Relaxed structures from a DFT study of these cases:
- the reaction Ru(C6H6)(chd) → C12H13Ru* + H* (by C-H scission; Ru(C6H6)(chd) = (benzene)(1,3-cyclohexadiene)ruthenium) on bare Ru(0001)
- the reaction Ru(C6H6)(chd) → Ru(chd)* + C6H6* (Ru(C6H6)(chd) = (benzene)(1,3-cyclohexadiene)ruthenium) on bare Ru(0001)
- (benzene)(1,3-cyclohexadiene)ruthenium adsorbed on bare Ru(0001)

They can include metastable forms and reference structures, such as a clean host or a free molecule. Learned potentials proposed many of the starting structures, and made any amorphous part.

A slab (C12H14Ru65), relaxed in r2SCAN+rVV10 with the first 32 atoms held:
91
Lattice="10.788 0 0 -5.394 9.3427 0 0 0 27.5" pbc="T T F"
Ru 0 1.557 6
Ru 2.697 1.557 6
Ru 5.394 1.557 6
Ru 8.091 1.557 6
Ru -1.348 3.893 6
Ru 1.348 3.893 6
Ru 4.045 3.893 6
Ru 6.743 3.893 6
Ru -2.697 6.228 6
Ru 0 6.228 6
Ru 2.697 6.228 6
Ru 5.394 6.228 6
Ru -4.045 8.564 6
Ru -1.348 8.564 6
Ru 1.348 8.564 6
Ru 4.045 8.564 6
Ru 1.348 0.779 8.126
Ru 4.045 0.779 8.126
Ru 6.743 0.779 8.126
Ru 9.44 0.779 8.126
Ru 0 3.114 8.126
Ru 2.697 3.114 8.126
Ru 5.394 3.114 8.126
Ru 8.091 3.114 8.126
Ru -1.348 5.45 8.126
Ru 1.348 5.45 8.126
Ru 4.045 5.45 8.126
Ru 6.743 5.45 8.126
Ru -2.697 7.786 8.126
Ru 0 7.786 8.126
Ru 2.697 7.786 8.126
Ru 5.394 7.786 8.126
Ru 5.392 1.572 10.249
Ru 1.343 3.897 10.243
Ru 4.053 3.894 10.237
Ru -2.703 6.226 10.243
Ru 2.692 6.23 10.241
Ru -1.332 8.591 10.225
Ru 1.343 8.568 10.238
Ru 4.039 8.577 10.229
Ru 2.682 1.535 10.258
Ru 0.005 1.555 10.265
Ru 8.081 1.566 10.26
Ru -1.354 3.892 10.266
Ru 6.744 3.899 10.278
Ru -0.005 6.236 10.255
Ru 5.388 6.245 10.276
Ru -4.054 8.564 10.252
Ru 6.763 0.766 12.294
Ru 9.377 0.777 12.294
Ru -0.027 3.095 12.319
Ru 2.696 3.138 12.287
Ru 5.419 3.123 12.304
Ru 8.098 3.099 12.305
Ru -1.319 5.454 12.292
Ru 1.331 5.483 12.287
Ru 4.014 5.469 12.286
Ru -2.547 7.731 12.313
Ru 0.009 7.773 12.294
Ru 2.712 7.782 12.297
Ru 5.241 7.766 12.319
Ru 1.276 0.811 12.435
Ru 4.056 0.778 12.406
Ru 6.702 5.47 12.396
Ru -3.741 7.908 14.191
C 1.422 2.128 14.286
H 6.887 4.976 14.311
C 3.897 2.123 14.382
C 2.67 2.89 14.376
H 0.507 2.708 14.504
C 3.879 0.709 14.632
H 4.831 2.665 14.583
C 1.397 0.77 14.843
H 2.654 3.855 14.876
C 6.703 5.924 14.903
H 4.812 0.273 14.978
H 4.541 5.598 15.03
C 2.644 0.139 15.226
H -1.972 6.154 15.264
H 0.494 0.534 15.406
C 5.396 6.021 15.554
C -2.956 6.487 15.592
H -2.638 9.157 16.259
C 5.215 6.668 16.719
C -3.085 6.738 17.077
H 4.211 6.769 17.117
H -4.477 8.389 17.336
H -2.282 7.39 17.432
C 6.338 7.299 17.483
H -2.938 5.775 17.586
H 6.182 7.156 18.557

A slab (C12H14Ru65), relaxed in r2SCAN+rVV10 with the first 32 atoms held:
91
Lattice="10.788 0 0 -5.394 9.3427 0 0 0 27.5" pbc="T T F"
Ru 0 1.557 6
Ru 2.697 1.557 6
Ru 5.394 1.557 6
Ru 8.091 1.557 6
Ru -1.348 3.893 6
Ru 1.348 3.893 6
Ru 4.045 3.893 6
Ru 6.743 3.893 6
Ru -2.697 6.228 6
Ru 0 6.228 6
Ru 2.697 6.228 6
Ru 5.394 6.228 6
Ru -4.045 8.564 6
Ru -1.348 8.564 6
Ru 1.348 8.564 6
Ru 4.045 8.564 6
Ru 1.348 0.779 8.126
Ru 4.045 0.779 8.126
Ru 6.743 0.779 8.126
Ru 9.44 0.779 8.126
Ru 0 3.114 8.126
Ru 2.697 3.114 8.126
Ru 5.394 3.114 8.126
Ru 8.091 3.114 8.126
Ru -1.348 5.45 8.126
Ru 1.348 5.45 8.126
Ru 4.045 5.45 8.126
Ru 6.743 5.45 8.126
Ru -2.697 7.786 8.126
Ru 0 7.786 8.126
Ru 2.697 7.786 8.126
Ru 5.394 7.786 8.126
Ru 1.347 3.892 10.243
Ru -2.7 6.227 10.25
Ru -0.003 6.231 10.242
Ru 2.697 6.231 10.243
Ru -4.051 8.567 10.242
Ru -1.348 8.568 10.25
Ru 0.003 1.556 10.257
Ru 2.699 1.561 10.251
Ru 5.394 1.56 10.262
Ru 8.093 1.556 10.261
Ru -1.346 3.896 10.259
Ru 4.039 3.897 10.259
Ru 6.74 3.892 10.262
Ru 5.392 6.225 10.251
Ru 1.347 8.561 10.259
Ru 4.049 8.562 10.257
Ru 4.083 0.81 12.301
Ru 6.74 0.771 12.303
Ru 9.398 0.802 12.298
Ru -0.017 3.145 12.294
Ru 5.382 3.121 12.305
Ru 8.097 3.121 12.303
Ru 2.705 3.153 12.293
Ru -1.328 5.43 12.293
Ru 4.016 5.424 12.293
Ru 6.734 5.402 12.3
Ru 1.342 5.454 12.307
Ru -2.688 7.781 12.31
Ru 0.028 7.779 12.294
Ru 2.662 7.785 12.294
Ru 1.347 0.814 12.359
Ru 5.363 7.769 12.36
C 2.433 0.038 14.468
C 6.579 7.22 14.471
C -2.933 7.923 14.503
C 1.18 0.775 14.591
C 5.314 7.938 14.592
H 3.363 0.572 14.665
H 6.58 6.148 14.668
H -2.026 7.4 14.787
C 10.759 0.02 14.872
H 1.221 1.815 14.894
H 4.433 7.384 14.895
H 9.829 0.558 15.047
Ru -4.111 8.605 16.342
H 2.903 1.074 17.749
H 5.916 6.298 17.753
C 2.358 0.154 17.948
C 6.441 7.23 17.95
C 0.947 0.282 18.155
H 0.425 1.232 18.17
H -2.434 6.308 18.176
H -1.283 8.3 18.176
H 4.543 8.367 18.172
C 5.627 8.39 18.156
C -3.021 7.087 18.669
C -2.251 8.42 18.668
H -3.195 6.736 19.694
H -2.034 8.748 19.693

A slab (C12H14Ru65), relaxed in r2SCAN+rVV10 with the first 32 atoms held:
91
Lattice="10.788 0 0 -5.394 9.3427 0 0 0 27.5" pbc="T T F"
Ru 0 1.557 6
Ru 2.697 1.557 6
Ru 5.394 1.557 6
Ru 8.091 1.557 6
Ru -1.348 3.893 6
Ru 1.348 3.893 6
Ru 4.045 3.893 6
Ru 6.743 3.893 6
Ru -2.697 6.228 6
Ru 0 6.228 6
Ru 2.697 6.228 6
Ru 5.394 6.228 6
Ru -4.045 8.564 6
Ru -1.348 8.564 6
Ru 1.348 8.564 6
Ru 4.045 8.564 6
Ru 1.348 0.779 8.126
Ru 4.045 0.779 8.126
Ru 6.743 0.779 8.126
Ru 9.44 0.779 8.126
Ru 0 3.114 8.126
Ru 2.697 3.114 8.126
Ru 5.394 3.114 8.126
Ru 8.091 3.114 8.126
Ru -1.348 5.45 8.126
Ru 1.348 5.45 8.126
Ru 4.045 5.45 8.126
Ru 6.743 5.45 8.126
Ru -2.697 7.786 8.126
Ru 0 7.786 8.126
Ru 2.697 7.786 8.126
Ru 5.394 7.786 8.126
Ru 2.679 1.554 10.241
Ru 5.389 1.564 10.235
Ru 4.048 3.905 10.245
Ru 2.69 6.232 10.246
Ru -1.347 8.57 10.219
Ru 1.345 8.563 10.244
Ru 4.038 8.57 10.24
Ru 0.011 1.542 10.275
Ru 8.087 1.563 10.259
Ru -1.353 3.898 10.258
Ru 1.344 3.896 10.253
Ru 6.741 3.89 10.251
Ru -2.704 6.236 10.267
Ru -0.006 6.232 10.257
Ru 5.385 6.233 10.252
Ru -4.051 8.561 10.253
Ru 4.04 0.773 12.305
Ru 6.748 0.78 12.289
Ru 9.387 0.792 12.304
Ru -0.056 3.146 12.298
Ru 5.405 3.104 12.278
Ru 8.09 3.09 12.294
Ru 2.694 3.154 12.329
Ru -1.322 5.461 12.299
Ru 1.327 5.464 12.3
Ru 4.015 5.451 12.28
Ru -2.665 7.767 12.329
Ru -0.005 7.775 12.287
Ru 2.687 7.797 12.295
Ru 5.348 7.788 12.298
Ru 6.741 5.473 12.354
Ru 1.292 0.778 12.48
H 6.592 4.726 14.125
C 2.506 1.774 14.151
H 2.727 2.899 14.224
C 3.645 0.894 14.399
H 4.342 6.078 14.451
C 1.197 1.416 14.638
Ru -3.986 7.826 14.594
H 0.43 2.192 14.656
C 6.507 5.682 14.739
H 4.537 1.39 14.794
C 5.232 6.25 15.064
C -2.081 8.981 15.125
H -2.219 5.811 15.333
H -1.234 8.34 15.349
C -3.227 6.108 15.622
C 1.092 0.409 15.671
C -3.14 9.042 16.082
C 5.185 7.115 16.156
H 0.225 0.445 16.318
H 4.286 7.716 16.264
H -3.078 8.569 17.049
C 7.27 6.091 17.111
H 7.216 5.047 17.444
C 5.954 6.821 17.416
H -2.686 6.536 17.661
H 6.128 7.749 17.97
H 5.314 6.214 18.068

A slab (C12H14Ru65), relaxed in r2SCAN+rVV10 with the first 32 atoms held:
91
Lattice="10.788 0 0 -5.394 9.3427 0 0 0 27.5" pbc="T T F"
Ru 0 1.557 6
Ru 2.697 1.557 6
Ru 5.394 1.557 6
Ru 8.091 1.557 6
Ru -1.348 3.893 6
Ru 1.348 3.893 6
Ru 4.045 3.893 6
Ru 6.743 3.893 6
Ru -2.697 6.228 6
Ru 0 6.228 6
Ru 2.697 6.228 6
Ru 5.394 6.228 6
Ru -4.045 8.564 6
Ru -1.348 8.564 6
Ru 1.348 8.564 6
Ru 4.045 8.564 6
Ru 1.348 0.779 8.126
Ru 4.045 0.779 8.126
Ru 6.743 0.779 8.126
Ru 9.44 0.779 8.126
Ru 0 3.114 8.126
Ru 2.697 3.114 8.126
Ru 5.394 3.114 8.126
Ru 8.091 3.114 8.126
Ru -1.348 5.45 8.126
Ru 1.348 5.45 8.126
Ru 4.045 5.45 8.126
Ru 6.743 5.45 8.126
Ru -2.697 7.786 8.126
Ru 0 7.786 8.126
Ru 2.697 7.786 8.126
Ru 5.394 7.786 8.126
Ru 8.089 1.558 10.247
Ru 1.349 3.896 10.246
Ru 4.042 3.896 10.246
Ru 2.694 6.224 10.248
Ru -0.002 1.562 10.251
Ru 2.695 1.559 10.256
Ru 5.392 1.563 10.252
Ru -1.347 3.892 10.252
Ru 6.737 3.892 10.252
Ru -2.699 6.223 10.257
Ru -0.005 6.233 10.254
Ru 5.395 6.233 10.254
Ru -4.054 8.57 10.258
Ru -1.345 8.569 10.258
Ru 1.351 8.562 10.253
Ru 4.039 8.563 10.252
Ru 1.337 0.751 12.293
Ru 4.051 0.751 12.292
Ru 6.741 0.781 12.301
Ru 9.434 0.781 12.3
Ru -0.034 3.097 12.286
Ru 5.421 3.096 12.286
Ru 8.087 3.115 12.301
Ru -1.383 5.459 12.292
Ru 6.769 5.459 12.291
Ru -2.701 7.787 12.301
Ru -0.027 7.812 12.292
Ru 2.694 7.818 12.29
Ru 5.414 7.81 12.291
Ru 2.693 3.075 12.397
Ru 1.305 5.471 12.374
Ru 4.081 5.472 12.373
C 1.972 3.431 14.521
C 3.427 3.443 14.521
C 1.24 4.706 14.561
C 4.142 4.726 14.568
C 1.953 5.973 14.553
C 3.412 5.982 14.566
H 1.448 2.538 14.839
H 3.963 2.555 14.837
H 0.195 4.688 14.845
H 1.426 6.88 14.824
H 3.927 6.898 14.83
H 5.187 4.722 14.854
Ru 2.688 4.711 16.295
H 0.31 4.182 17.706
H 5.052 4.162 17.717
C 1.38 4.189 17.909
C 3.982 4.178 17.915
H 1.523 2.069 18.118
H 3.824 2.059 18.133
C 1.974 5.471 18.135
C 3.398 5.465 18.138
H 1.411 6.397 18.172
H 3.968 6.387 18.178
C 1.906 2.96 18.622
C 3.442 2.955 18.628
H 1.508 2.928 19.644
H 3.831 2.926 19.654

A slab (C12H14Ru65), relaxed in r2SCAN+rVV10 with the first 32 atoms held:
91
Lattice="10.788 0 0 -5.394 9.3427 0 0 0 27.5" pbc="T T F"
Ru 0 1.557 6
Ru 2.697 1.557 6
Ru 5.394 1.557 6
Ru 8.091 1.557 6
Ru -1.348 3.893 6
Ru 1.348 3.893 6
Ru 4.045 3.893 6
Ru 6.743 3.893 6
Ru -2.697 6.228 6
Ru 0 6.228 6
Ru 2.697 6.228 6
Ru 5.394 6.228 6
Ru -4.045 8.564 6
Ru -1.348 8.564 6
Ru 1.348 8.564 6
Ru 4.045 8.564 6
Ru 1.348 0.779 8.126
Ru 4.045 0.779 8.126
Ru 6.743 0.779 8.126
Ru 9.44 0.779 8.126
Ru 0 3.114 8.126
Ru 2.697 3.114 8.126
Ru 5.394 3.114 8.126
Ru 8.091 3.114 8.126
Ru -1.348 5.45 8.126
Ru 1.348 5.45 8.126
Ru 4.045 5.45 8.126
Ru 6.743 5.45 8.126
Ru -2.697 7.786 8.126
Ru 0 7.786 8.126
Ru 2.697 7.786 8.126
Ru 5.394 7.786 8.126
Ru 5.398 1.545 10.232
Ru -0.003 1.564 10.245
Ru 2.701 1.568 10.25
Ru 8.084 1.571 10.241
Ru -1.349 3.897 10.246
Ru -0.002 6.229 10.25
Ru 5.392 6.239 10.25
Ru -4.055 8.565 10.248
Ru 4.057 8.569 10.226
Ru 1.343 3.901 10.253
Ru 4.049 3.89 10.253
Ru 6.736 3.895 10.261
Ru -2.702 6.235 10.255
Ru 2.697 6.23 10.262
Ru -1.353 8.566 10.257
Ru 1.349 8.569 10.251
Ru 1.397 0.818 12.279
Ru 4.026 0.765 12.315
Ru 6.74 0.786 12.309
Ru 9.437 0.798 12.334
Ru 0.006 3.139 12.299
Ru 2.659 3.113 12.285
Ru 8.127 3.093 12.28
Ru 1.311 5.437 12.291
Ru -1.322 5.463 12.294
Ru 4.041 5.462 12.311
Ru 6.728 5.49 12.324
Ru -2.672 7.813 12.29
Ru -0.016 7.776 12.293
Ru 2.657 7.796 12.301
Ru 5.402 3.153 12.412
Ru 5.414 7.798 12.425
H 5.384 1.575 13.369
H 9.496 0.595 14.129
C 4.504 8.792 14.083
C 5.437 4.091 14.238
H 2.664 7.396 14.162
H 7.627 4.33 14.359
H 3.281 4.07 14.61
H -4.097 9.041 14.596
C 3.564 7.805 14.718
C 6.666 4.556 14.83
Ru 5.206 6.432 14.894
C 5.729 8.623 14.9
C 4.25 4.381 14.993
H 2.475 9.196 15.951
C 6.704 5.222 16.072
C 3.047 8.267 16.073
C 5.539 8.138 16.215
C 4.286 4.978 16.283
H -3.135 5.573 16.46
H 2.361 7.525 16.487
H 3.364 5.125 16.832
C 5.516 5.385 16.828
H -4.349 8.036 16.818
C 4.273 8.466 16.977
H 9.734 0.16 17.331
H 5.55 5.862 17.8
H 4.204 7.841 17.872

A slab (C12H14Ru65), relaxed in r2SCAN+rVV10 with the first 32 atoms held:
91
Lattice="10.788 0 0 -5.394 9.3427 0 0 0 27.5" pbc="T T F"
Ru 0 1.557 6
Ru 2.697 1.557 6
Ru 5.394 1.557 6
Ru 8.091 1.557 6
Ru -1.348 3.893 6
Ru 1.348 3.893 6
Ru 4.045 3.893 6
Ru 6.743 3.893 6
Ru -2.697 6.228 6
Ru 0 6.228 6
Ru 2.697 6.228 6
Ru 5.394 6.228 6
Ru -4.045 8.564 6
Ru -1.348 8.564 6
Ru 1.348 8.564 6
Ru 4.045 8.564 6
Ru 1.348 0.779 8.126
Ru 4.045 0.779 8.126
Ru 6.743 0.779 8.126
Ru 9.44 0.779 8.126
Ru 0 3.114 8.126
Ru 2.697 3.114 8.126
Ru 5.394 3.114 8.126
Ru 8.091 3.114 8.126
Ru -1.348 5.45 8.126
Ru 1.348 5.45 8.126
Ru 4.045 5.45 8.126
Ru 6.743 5.45 8.126
Ru -2.697 7.786 8.126
Ru 0 7.786 8.126
Ru 2.697 7.786 8.126
Ru 5.394 7.786 8.126
Ru 0.002 1.56 10.243
Ru 8.085 1.562 10.25
Ru -0.002 6.228 10.243
Ru -1.353 8.567 10.243
Ru 1.348 8.566 10.242
Ru 4.044 8.562 10.249
Ru 2.689 1.554 10.255
Ru 5.391 1.553 10.259
Ru -1.355 3.896 10.252
Ru 1.34 3.892 10.256
Ru 4.04 3.893 10.26
Ru 6.738 3.895 10.262
Ru -2.695 6.232 10.259
Ru 2.69 6.232 10.259
Ru 5.391 6.227 10.262
Ru -4.048 8.561 10.251
Ru 4.073 0.779 12.294
Ru 6.708 0.771 12.294
Ru 9.423 0.774 12.309
Ru 2.731 3.137 12.297
Ru 5.388 3.106 12.304
Ru 8.045 3.145 12.301
Ru -1.364 5.49 12.293
Ru 1.358 5.479 12.294
Ru 4.033 5.455 12.303
Ru 6.748 5.457 12.305
Ru 5.396 7.739 12.3
Ru -2.674 7.758 12.293
Ru 0 7.789 12.306
Ru 2.672 7.767 12.294
Ru 1.37 0.762 12.366
Ru -0.006 3.15 12.357
C 0.189 0.217 14.464
C 9.689 0.902 14.502
C -1.092 2.359 14.467
C 1.442 0.955 14.592
C 0.149 3.116 14.591
H 8.758 2.88 14.662
H 5.596 8.489 14.669
H 8.792 0.366 14.792
H 2.329 0.414 14.899
C 1.368 2.378 14.881
H 0.09 4.154 14.894
H 2.289 2.93 15.061
Ru 0.067 1.605 16.342
H -1.567 3.407 17.747
H -4.524 8.659 17.76
C -1.009 2.495 17.949
C 0.334 0.242 17.956
C 0.401 2.639 18.147
H 8.044 1.272 18.174
C 1.131 1.415 18.151
H 2.215 1.408 18.157
H 0.91 3.596 18.151
H 3.828 8.639 18.188
C 9.798 0.086 18.675
C 9.008 1.407 18.669
H 8.783 1.734 19.692
H 4.584 9.086 19.702

A slab (C12H14Ru65), relaxed in r2SCAN+rVV10 with the first 32 atoms held:
91
Lattice="10.788 0 0 -5.394 9.3427 0 0 0 27.5" pbc="T T F"
Ru 0 1.557 6
Ru 2.697 1.557 6
Ru 5.394 1.557 6
Ru 8.091 1.557 6
Ru -1.348 3.893 6
Ru 1.348 3.893 6
Ru 4.045 3.893 6
Ru 6.743 3.893 6
Ru -2.697 6.228 6
Ru 0 6.228 6
Ru 2.697 6.228 6
Ru 5.394 6.228 6
Ru -4.045 8.564 6
Ru -1.348 8.564 6
Ru 1.348 8.564 6
Ru 4.045 8.564 6
Ru 1.348 0.779 8.126
Ru 4.045 0.779 8.126
Ru 6.743 0.779 8.126
Ru 9.44 0.779 8.126
Ru 0 3.114 8.126
Ru 2.697 3.114 8.126
Ru 5.394 3.114 8.126
Ru 8.091 3.114 8.126
Ru -1.348 5.45 8.126
Ru 1.348 5.45 8.126
Ru 4.045 5.45 8.126
Ru 6.743 5.45 8.126
Ru -2.697 7.786 8.126
Ru 0 7.786 8.126
Ru 2.697 7.786 8.126
Ru 5.394 7.786 8.126
Ru 4.049 3.893 10.241
Ru -2.701 6.222 10.238
Ru -4.058 8.561 10.242
Ru -1.322 8.594 10.216
Ru 1.342 8.56 10.225
Ru 4.028 8.579 10.219
Ru 2.684 1.537 10.262
Ru 0.008 1.551 10.264
Ru 5.389 1.57 10.256
Ru 8.08 1.568 10.265
Ru -1.35 3.895 10.258
Ru 1.345 3.895 10.251
Ru 6.743 3.908 10.275
Ru 0 6.233 10.26
Ru 2.69 6.226 10.252
Ru 5.393 6.243 10.26
Ru 6.761 0.748 12.314
Ru 9.391 0.769 12.289
Ru -0.028 3.085 12.31
Ru 2.688 3.123 12.305
Ru 5.412 3.131 12.318
Ru 8.102 3.125 12.325
Ru -1.323 5.444 12.298
Ru 1.329 5.474 12.294
Ru 4.022 5.465 12.298
Ru -2.534 7.736 12.274
Ru 0.01 7.784 12.289
Ru 2.709 7.792 12.291
Ru 5.219 7.778 12.301
Ru 1.274 0.817 12.421
Ru 4.043 0.77 12.409
Ru 6.708 5.473 12.442
H 6.8 2.293 13.375
Ru -3.783 7.844 14.127
C 1.364 1.982 14.332
C 3.836 2.043 14.429
C 2.594 2.779 14.402
C 6.601 5.777 14.498
H 0.441 2.541 14.554
H 4.747 2.607 14.646
C 3.851 0.626 14.652
H 4.46 5.264 14.657
C 1.379 0.63 14.909
H 2.555 3.74 14.91
H -2.06 5.926 14.896
H 4.798 0.205 14.978
C 2.637 0.01 15.243
C 5.329 5.631 15.216
C -3.056 6.138 15.292
H 0.487 0.369 15.48
H -2.623 8.941 16.242
C 5.159 5.97 16.506
C -3.149 6.097 16.799
H 4.176 5.885 16.959
H 7.814 5.059 17.118
H -2.35 6.694 17.25
C 6.275 6.548 17.32
H 6.205 7.647 17.289
H 6.16 6.279 18.373

A slab (C12H14Ru65), relaxed in r2SCAN+rVV10 with the first 32 atoms held:
91
Lattice="10.788 0 0 -5.394 9.3427 0 0 0 27.5" pbc="T T F"
Ru 0 1.557 6
Ru 2.697 1.557 6
Ru 5.394 1.557 6
Ru 8.091 1.557 6
Ru -1.348 3.893 6
Ru 1.348 3.893 6
Ru 4.045 3.893 6
Ru 6.743 3.893 6
Ru -2.697 6.228 6
Ru 0 6.228 6
Ru 2.697 6.228 6
Ru 5.394 6.228 6
Ru -4.045 8.564 6
Ru -1.348 8.564 6
Ru 1.348 8.564 6
Ru 4.045 8.564 6
Ru 1.348 0.779 8.126
Ru 4.045 0.779 8.126
Ru 6.743 0.779 8.126
Ru 9.44 0.779 8.126
Ru 0 3.114 8.126
Ru 2.697 3.114 8.126
Ru 5.394 3.114 8.126
Ru 8.091 3.114 8.126
Ru -1.348 5.45 8.126
Ru 1.348 5.45 8.126
Ru 4.045 5.45 8.126
Ru 6.743 5.45 8.126
Ru -2.697 7.786 8.126
Ru 0 7.786 8.126
Ru 2.697 7.786 8.126
Ru 5.394 7.786 8.126
Ru -0.006 1.564 10.245
Ru 2.698 1.557 10.215
Ru 1.34 3.895 10.244
Ru 4.053 3.9 10.249
Ru 6.739 3.89 10.247
Ru -2.696 6.233 10.247
Ru 2.694 6.238 10.233
Ru -4.048 8.554 10.249
Ru 4.037 8.562 10.233
Ru 5.39 1.562 10.265
Ru 8.092 1.552 10.256
Ru -1.355 3.897 10.257
Ru 0.005 6.231 10.256
Ru 5.384 6.234 10.286
Ru -1.354 8.566 10.266
Ru 1.338 8.571 10.254
Ru 9.415 0.744 12.291
Ru 1.309 0.764 12.313
Ru 4.067 0.767 12.334
Ru 6.781 0.777 12.296
Ru -0.04 3.138 12.311
Ru 5.425 3.139 12.324
Ru 8.091 3.109 12.299
Ru 2.689 3.157 12.312
Ru 6.854 5.386 12.35
Ru -1.344 5.453 12.299
Ru 1.366 5.489 12.29
Ru -2.703 7.747 12.323
Ru 0.02 7.755 12.296
Ru 2.676 7.798 12.31
Ru 3.962 5.441 12.352
Ru 5.36 7.862 12.352
Ru 5.584 6.116 14.223
C 2.651 0.162 14.385
C 1.4 0.875 14.436
C 1.422 2.306 14.367
C 3.893 2.285 14.382
C 2.658 3.026 14.437
C 3.905 0.854 14.471
H 0.505 2.842 14.632
H 4.817 2.807 14.638
H -2.743 8.444 14.642
H 0.506 0.392 14.806
H 2.643 4.043 14.805
H 4.767 0.35 14.894
H 4.163 4.15 15.906
H -4.255 8.356 15.895
H 6.627 4.09 15.981
C 4.68 5.093 15.976
H -2.927 6.283 15.981
C 5.994 7.426 15.97
C 6.088 5.026 16.075
H 2.922 6.288 16.119
C 6.781 6.257 16.075
H 4.052 8.294 16.071
C 3.884 6.196 16.631
C 4.632 7.541 16.613
H 4.757 7.924 17.634
H 3.657 5.899 17.663

A slab (C12H14Ru65), relaxed in r2SCAN+rVV10 with the first 32 atoms held:
91
Lattice="10.788 0 0 -5.394 9.3427 0 0 0 27.5" pbc="T T F"
Ru 0 1.557 6
Ru 2.697 1.557 6
Ru 5.394 1.557 6
Ru 8.091 1.557 6
Ru -1.348 3.893 6
Ru 1.348 3.893 6
Ru 4.045 3.893 6
Ru 6.743 3.893 6
Ru -2.697 6.228 6
Ru 0 6.228 6
Ru 2.697 6.228 6
Ru 5.394 6.228 6
Ru -4.045 8.564 6
Ru -1.348 8.564 6
Ru 1.348 8.564 6
Ru 4.045 8.564 6
Ru 1.348 0.779 8.126
Ru 4.045 0.779 8.126
Ru 6.743 0.779 8.126
Ru 9.44 0.779 8.126
Ru 0 3.114 8.126
Ru 2.697 3.114 8.126
Ru 5.394 3.114 8.126
Ru 8.091 3.114 8.126
Ru -1.348 5.45 8.126
Ru 1.348 5.45 8.126
Ru 4.045 5.45 8.126
Ru 6.743 5.45 8.126
Ru -2.697 7.786 8.126
Ru 0 7.786 8.126
Ru 2.697 7.786 8.126
Ru 5.394 7.786 8.126
Ru 5.393 1.565 10.236
Ru 1.339 3.895 10.232
Ru 4.049 3.892 10.226
Ru -2.7 6.221 10.226
Ru 2.694 6.219 10.247
Ru -4.049 8.556 10.25
Ru -1.338 8.586 10.227
Ru 1.336 8.568 10.241
Ru 4.039 8.575 10.231
Ru 0.005 1.55 10.259
Ru 2.682 1.537 10.277
Ru 8.086 1.555 10.266
Ru -1.354 3.882 10.259
Ru 6.745 3.906 10.283
Ru 0.005 6.238 10.26
Ru 5.396 6.238 10.265
Ru 6.756 0.738 12.289
Ru 9.404 0.769 12.296
Ru -0.003 3.108 12.279
Ru 5.367 3.074 12.269
Ru 8.084 3.103 12.326
Ru -1.326 5.456 12.306
Ru 1.355 5.489 12.278
Ru 4.017 5.47 12.279
Ru -2.584 7.729 12.296
Ru 0.018 7.801 12.29
Ru 2.709 7.782 12.296
Ru 5.247 7.753 12.325
Ru 1.292 0.819 12.412
Ru 4.055 0.78 12.445
Ru 2.657 3.147 12.367
Ru 6.722 5.392 12.459
H -1.258 5.88 14.188
Ru -3.784 8.033 14.166
C 7.719 4.535 14.307
C 4.185 2.005 14.414
H 7.745 3.419 14.379
C 1.37 1.436 14.528
C 1.842 2.822 14.458
C 3.231 3.105 14.472
C 3.742 0.655 14.643
C 6.418 5.081 14.598
H 5.227 2.23 14.657
H 5.599 4.382 14.733
H 1.164 3.617 14.762
H 3.569 4.072 14.831
C -1.832 5.19 14.888
H 0.373 1.357 14.961
C 2.331 0.431 15.066
H -0.913 9.317 15.056
H -1.113 4.415 15.165
C 6.288 6.348 15.308
H 5.279 6.613 15.615
C -3.372 6.932 15.96
C -2.115 6.108 16.087
H 2.257 0.279 16.153
H -1.241 6.741 16.269
H -3.578 7.562 16.823
H -2.221 5.464 16.973
